Relaxed structures from a DFT study of BMe3 adsorbed on bare anatase TiO2(101)

They can include metastable forms and reference structures, such as a clean host or a free molecule. Learned potentials proposed many of the starting structures, and made any amorphous part.

A slab (BC3H9O96Ti48), relaxed in r2SCAN+rVV10 with the first 36 atoms held:
157
Lattice="11.3252 0 0 0 10.2475 0 0 0 34" pbc="T T F"
O 3.773 1.525 5
O 7.548 1.525 5
O 11.323 1.525 5
O 1.885 6.649 5
O 5.661 6.649 5
O 9.436 6.649 5
O 1.886 3.627 5.66
O 5.661 3.627 5.66
O 9.436 3.627 5.66
O 3.773 8.751 5.66
O 7.548 8.751 5.66
O 11.323 8.751 5.66
Ti 3.774 3.12 5.878
Ti 7.549 3.12 5.878
Ti 11.324 3.12 5.878
Ti 1.886 8.243 5.878
Ti 5.661 8.243 5.878
Ti 9.436 8.243 5.878
Ti 3.773 0.345 6.408
Ti 7.548 0.345 6.408
Ti 11.323 0.345 6.408
O 3.773 5.083 6.402
O 7.548 5.083 6.402
O 11.323 5.083 6.402
Ti 1.885 5.469 6.408
Ti 5.66 5.469 6.408
Ti 9.435 5.469 6.408
O 1.886 10.207 6.402
O 5.661 10.207 6.402
O 9.436 10.207 6.402
O 3.773 2.171 7.378
O 7.549 2.171 7.378
O 11.324 2.171 7.378
O 1.886 7.295 7.378
O 5.661 7.295 7.378
O 9.436 7.295 7.378
O 5.661 5.042 8.449
O 9.436 5.042 8.449
O 1.886 5.043 8.451
O 3.773 10.16 8.455
O 7.548 10.162 8.453
O 11.324 10.16 8.455
Ti 3.775 1.663 9.322
Ti 7.548 1.667 9.321
Ti 11.322 1.663 9.322
Ti 1.886 6.797 9.316
Ti 5.66 6.795 9.32
Ti 9.436 6.795 9.32
O 1.886 2.066 9.371
O 5.661 2.067 9.37
O 9.436 2.067 9.37
O 0 7.195 9.371
O 3.772 7.195 9.371
O 7.548 7.195 9.37
O 3.773 3.564 9.936
O 7.548 3.565 9.937
O 11.324 3.564 9.936
Ti 1.886 3.942 9.986
Ti 5.66 3.949 9.987
Ti 9.437 3.949 9.986
O 1.886 8.687 9.951
O 5.66 8.688 9.951
O 9.437 8.688 9.951
Ti 3.773 9.074 10.002
Ti 7.549 9.075 9.997
Ti 11.324 9.074 10.003
O 3.774 0.606 10.847
O 7.548 0.609 10.845
O 11.323 0.606 10.847
O 1.886 5.735 10.845
O 5.658 5.734 10.84
O 9.439 5.734 10.841
O 1.886 3.528 11.952
O 5.658 3.531 11.95
O 9.439 3.531 11.95
O 0.003 8.646 11.978
O 3.769 8.647 11.977
O 7.549 8.653 11.966
Ti 3.777 0.18 12.822
Ti 7.548 0.186 12.816
Ti 11.32 0.179 12.822
Ti 1.886 5.33 12.785
Ti 5.661 5.319 12.805
Ti 9.436 5.319 12.804
O 1.886 0.572 12.859
O 5.66 0.571 12.862
O 9.437 0.571 12.861
O 0.001 5.706 12.865
O 3.77 5.707 12.864
O 7.549 5.706 12.854
O -0.001 2.068 13.429
O 3.773 2.069 13.429
O 7.548 2.071 13.425
O 5.662 7.195 13.441
O 9.436 7.194 13.442
Ti 1.886 2.454 13.467
Ti 5.661 2.472 13.475
Ti 9.436 2.471 13.474
O 1.886 7.185 13.478
Ti 3.776 7.595 13.518
Ti 7.549 7.595 13.496
Ti 11.321 7.594 13.521
O 1.886 4.218 14.332
O 5.665 4.227 14.335
O 9.432 4.227 14.334
O 0.006 9.356 14.366
O 3.765 9.357 14.366
O 7.548 9.354 14.357
O 1.886 1.978 15.436
O 5.657 1.981 15.418
O 9.441 1.981 15.417
O 7.548 7.107 15.441
O 3.82 7.118 15.466
O 11.277 7.116 15.469
Ti 1.885 3.905 16.293
O 3.785 4.223 16.349
O 7.549 4.219 16.345
O 11.313 4.224 16.348
Ti 5.668 3.818 16.376
Ti 9.428 3.818 16.373
Ti 3.773 8.941 16.422
Ti 7.548 8.939 16.404
Ti 11.322 8.939 16.422
O 5.656 9.328 16.404
O 9.439 9.327 16.404
O 1.885 9.362 16.416
Ti 5.661 1.042 16.925
Ti 9.435 1.042 16.924
Ti 1.884 1.056 16.941
Ti 7.549 6.162 16.947
O 1.888 5.694 17.034
Ti 3.799 6.161 16.977
Ti 11.299 6.16 16.983
O 7.548 0.534 17.143
O 3.775 0.556 17.159
O 11.32 0.555 17.158
O 5.675 5.648 17.177
O 9.423 5.647 17.178
O 5.692 2.647 17.785
O 9.405 2.647 17.783
O 1.882 2.728 17.794
O 0.011 7.774 17.834
O 3.76 7.774 17.831
O 7.548 7.769 17.811
H 10.943 3.679 19.215
H 3.199 5.1 19.159
H 0.624 5.164 19.156
H 4.133 3.579 19.288
B 1.866 3.256 19.388
C 0.532 4.147 19.583
C 3.227 4.092 19.615
H 2.701 1.213 19.915
H 0.92 1.259 19.9
C 1.823 1.833 20.148
H 0.387 4.329 20.653
H 3.344 4.297 20.685
H 1.82 1.954 21.235

A slab (BC3H9O96Ti48), relaxed in r2SCAN+rVV10 with the first 36 atoms held:
157
Lattice="11.3252 0 0 0 10.2475 0 0 0 34" pbc="T T F"
O 3.773 1.525 5
O 7.548 1.525 5
O 11.323 1.525 5
O 1.885 6.649 5
O 5.661 6.649 5
O 9.436 6.649 5
O 1.886 3.627 5.66
O 5.661 3.627 5.66
O 9.436 3.627 5.66
O 3.773 8.751 5.66
O 7.548 8.751 5.66
O 11.323 8.751 5.66
Ti 3.774 3.12 5.878
Ti 7.549 3.12 5.878
Ti 11.324 3.12 5.878
Ti 1.886 8.243 5.878
Ti 5.661 8.243 5.878
Ti 9.436 8.243 5.878
Ti 3.773 0.345 6.408
Ti 7.548 0.345 6.408
Ti 11.323 0.345 6.408
O 3.773 5.083 6.402
O 7.548 5.083 6.402
O 11.323 5.083 6.402
Ti 1.885 5.469 6.408
Ti 5.66 5.469 6.408
Ti 9.435 5.469 6.408
O 1.886 10.207 6.402
O 5.661 10.207 6.402
O 9.436 10.207 6.402
O 3.773 2.171 7.378
O 7.549 2.171 7.378
O 11.324 2.171 7.378
O 1.886 7.295 7.378
O 5.661 7.295 7.378
O 9.436 7.295 7.378
O 5.659 5.04 8.45
O 9.438 5.04 8.45
O 7.548 10.164 8.449
O 1.885 5.036 8.46
O 3.773 10.165 8.452
O 11.324 10.165 8.452
Ti 3.772 1.669 9.321
Ti 7.548 1.671 9.319
Ti 11.324 1.669 9.321
Ti 1.886 6.783 9.319
Ti 5.66 6.794 9.32
Ti 9.437 6.794 9.32
O 1.886 2.07 9.373
O 5.66 2.07 9.37
O 9.437 2.07 9.37
O 0.001 7.191 9.372
O 3.772 7.191 9.372
O 7.549 7.193 9.368
O 0 3.564 9.949
O 3.772 3.563 9.949
O 7.548 3.565 9.944
O 1.886 8.687 9.94
O 5.66 8.689 9.94
O 9.438 8.689 9.94
Ti 1.885 3.943 10.013
Ti 5.66 3.951 9.99
Ti 9.436 3.951 9.99
Ti 0.002 9.073 9.992
Ti 3.77 9.073 9.992
Ti 7.549 9.073 9.987
O 0.004 0.611 10.846
O 3.767 0.611 10.846
O 7.548 0.609 10.84
O 5.661 5.734 10.842
O 9.436 5.735 10.841
O 1.887 5.727 10.851
O 1.885 3.517 11.994
O 5.652 3.531 11.956
O 9.443 3.532 11.957
O 0.002 8.654 11.958
O 3.771 8.654 11.958
O 7.549 8.654 11.954
Ti 3.772 0.193 12.81
Ti 7.547 0.192 12.806
Ti 11.323 0.193 12.809
Ti 1.887 5.301 12.806
Ti 5.662 5.317 12.809
Ti 9.437 5.317 12.81
O 1.885 0.581 12.88
O 5.658 0.579 12.854
O 9.438 0.58 12.854
O 0.002 5.698 12.86
O 3.771 5.698 12.861
O 7.549 5.701 12.857
O 7.547 2.075 13.418
O 1.887 7.192 13.437
O 5.661 7.195 13.43
O 9.437 7.195 13.431
O -0.001 2.065 13.464
O 3.77 2.065 13.462
Ti 5.661 2.472 13.481
Ti 9.435 2.473 13.48
Ti 0.004 7.59 13.481
Ti 3.77 7.592 13.482
Ti 7.549 7.596 13.481
Ti 1.885 2.453 13.555
O 5.662 4.232 14.344
O 9.443 4.233 14.345
O -0.001 9.347 14.344
O 3.77 9.349 14.345
O 7.548 9.353 14.341
O 1.887 4.237 14.374
O 5.676 1.987 15.418
O 9.407 1.99 15.416
O 3.781 7.108 15.431
O 7.549 7.105 15.429
O 11.321 7.105 15.43
O 1.886 1.995 15.523
Ti 1.891 3.839 16.357
Ti 5.668 3.823 16.382
Ti 9.437 3.823 16.384
O -0.001 4.211 16.395
O 3.78 4.217 16.387
O 7.552 4.222 16.368
Ti 7.546 8.93 16.388
Ti 11.314 8.95 16.37
Ti 3.783 8.951 16.374
O 5.662 9.326 16.367
O 9.43 9.322 16.37
O 1.886 9.366 16.391
Ti 5.673 1.043 16.92
Ti 9.417 1.04 16.913
Ti 3.78 6.174 16.941
Ti 7.551 6.162 16.935
Ti 11.323 6.173 16.943
O 3.797 0.547 17.135
O 11.296 0.553 17.1
Ti 1.881 0.995 17.073
O 1.889 5.668 17.144
O 7.546 0.52 17.154
O 5.665 5.662 17.16
O 9.437 5.662 17.159
O 5.7 2.646 17.783
O 9.41 2.64 17.785
O 0.004 7.785 17.794
O 3.768 7.786 17.795
O 7.546 7.768 17.802
O 1.907 2.727 17.862
H 2.372 10.134 19.014
H 0.686 0.262 19.442
B 1.901 2.317 19.393
C 1.711 0.632 19.493
H 4.171 2.204 19.626
H 11 2.765 19.566
H 3.52 3.828 19.797
C 3.316 2.769 20
C 0.62 3.032 20.044
H 0.725 4.123 19.99
H 2.022 0.525 20.536
H 3.3 2.658 21.09
H 0.537 2.778 21.105

A slab (BC3H9O96Ti48), relaxed in r2SCAN+rVV10 with the first 36 atoms held:
157
Lattice="11.3252 0 0 0 10.2475 0 0 0 34" pbc="T T F"
O 3.773 1.525 5
O 7.548 1.525 5
O 11.323 1.525 5
O 1.885 6.649 5
O 5.661 6.649 5
O 9.436 6.649 5
O 1.886 3.627 5.66
O 5.661 3.627 5.66
O 9.436 3.627 5.66
O 3.773 8.751 5.66
O 7.548 8.751 5.66
O 11.323 8.751 5.66
Ti 3.774 3.12 5.878
Ti 7.549 3.12 5.878
Ti 11.324 3.12 5.878
Ti 1.886 8.243 5.878
Ti 5.661 8.243 5.878
Ti 9.436 8.243 5.878
Ti 3.773 0.345 6.408
Ti 7.548 0.345 6.408
Ti 11.323 0.345 6.408
O 3.773 5.083 6.402
O 7.548 5.083 6.402
O 11.323 5.083 6.402
Ti 1.885 5.469 6.408
Ti 5.66 5.469 6.408
Ti 9.435 5.469 6.408
O 1.886 10.207 6.402
O 5.661 10.207 6.402
O 9.436 10.207 6.402
O 3.773 2.171 7.378
O 7.549 2.171 7.378
O 11.324 2.171 7.378
O 1.886 7.295 7.378
O 5.661 7.295 7.378
O 9.436 7.295 7.378
O 11.323 10.164 8.45
O 1.886 5.038 8.452
O 5.661 5.039 8.452
O 9.436 5.038 8.452
O 3.774 10.164 8.451
O 7.548 10.164 8.451
Ti 3.773 1.668 9.321
Ti 7.548 1.669 9.321
Ti 11.323 1.67 9.32
Ti 1.886 6.789 9.321
Ti 5.661 6.791 9.322
Ti 9.435 6.789 9.321
O 1.886 2.069 9.371
O 5.661 2.069 9.371
O 9.436 2.069 9.37
O 3.773 7.191 9.371
O 7.548 7.191 9.371
O 11.323 7.191 9.371
O 3.773 3.564 9.945
O 7.548 3.564 9.946
O 11.323 3.564 9.945
O 1.886 8.687 9.94
O 5.661 8.688 9.941
O 9.436 8.687 9.94
Ti 1.886 3.948 9.995
Ti 9.435 3.948 9.995
Ti 5.661 3.95 9.992
Ti 3.773 9.073 9.99
Ti 7.549 9.073 9.989
Ti 11.323 9.072 9.987
O 3.773 0.607 10.844
O 7.549 0.608 10.844
O 11.323 0.609 10.843
O 1.886 5.729 10.845
O 5.661 5.731 10.845
O 9.434 5.729 10.845
O 1.884 3.521 11.966
O 5.66 3.525 11.962
O 9.437 3.521 11.966
O 3.773 8.65 11.958
O 7.547 8.65 11.958
O 11.324 8.65 11.952
Ti 3.773 0.186 12.812
Ti 7.548 0.186 12.811
Ti 11.323 0.189 12.806
Ti 1.887 5.304 12.813
Ti 5.66 5.308 12.815
Ti 9.434 5.303 12.812
O 1.885 0.573 12.86
O 5.66 0.573 12.86
O 9.436 0.573 12.861
O 3.773 5.692 12.863
O 7.548 5.692 12.864
O 11.323 5.692 12.858
O 3.773 2.065 13.439
O 7.547 2.065 13.438
O 1.886 7.188 13.43
O 5.66 7.189 13.432
O 9.435 7.189 13.428
O 11.323 2.061 13.452
Ti 1.886 2.463 13.498
Ti 5.66 2.466 13.487
Ti 9.435 2.463 13.498
Ti 3.772 7.59 13.482
Ti 7.548 7.591 13.482
Ti 11.323 7.584 13.471
O 3.772 9.344 14.348
O 7.548 9.344 14.348
O 11.323 9.341 14.341
O 1.883 4.22 14.355
O 5.66 4.221 14.353
O 9.438 4.22 14.355
O 1.903 1.967 15.447
O 5.661 1.972 15.433
O 9.417 1.967 15.446
O 3.774 7.095 15.43
O 7.547 7.095 15.43
O 11.322 7.094 15.415
Ti 1.886 3.801 16.394
Ti 5.66 3.802 16.398
Ti 9.434 3.802 16.393
O 3.774 4.194 16.392
O 7.546 4.194 16.391
O 11.323 4.189 16.395
Ti 3.772 8.926 16.393
Ti 7.548 8.926 16.393
Ti 11.322 8.936 16.36
O 1.886 9.321 16.38
O 5.66 9.313 16.383
O 9.434 9.32 16.38
Ti 5.661 1.022 16.933
Ti 3.772 6.15 16.93
Ti 7.548 6.15 16.93
Ti 11.323 6.154 16.92
Ti 1.891 1.023 16.959
Ti 9.429 1.024 16.96
O 11.323 0.54 17.108
O 3.78 0.516 17.162
O 7.541 0.516 17.162
O 1.884 5.648 17.15
O 5.66 5.645 17.158
O 9.436 5.648 17.15
O 1.891 2.64 17.811
O 5.661 2.625 17.806
O 9.43 2.641 17.81
O 3.767 7.752 17.804
O 7.553 7.752 17.804
O 11.322 7.759 17.782
H 1.344 9.307 19.192
H 9.95 9.32 19.18
H 2.195 0.605 19.587
H 9.105 0.619 19.589
H 11.308 2.784 19.595
C 1.358 10.188 19.838
C 9.941 10.196 19.832
B 11.314 0.693 20.026
C 11.318 2.177 20.512
H 1.638 9.811 20.833
H 9.664 9.81 20.825
H 0.892 2.47 21.059
H 10.427 2.468 21.073

The free adsorbate (BC3H9), relaxed in r2SCAN+rVV10:
13
BC3H9
B -0.001 0.024 0.024
C -1.362 0.686 -0.381
H -2.203 0.404 0.257
H -1.606 0.295 -1.379
H -1.33 1.772 -0.483
C 1.36 0.678 -0.396
H 2.183 0.457 0.288
H 1.646 0.21 -1.35
H 1.319 1.752 -0.581
C 0.001 -1.332 0.809
H -0.025 -1.059 1.875
H 0.901 -1.935 0.676
H -0.883 -1.952 0.642
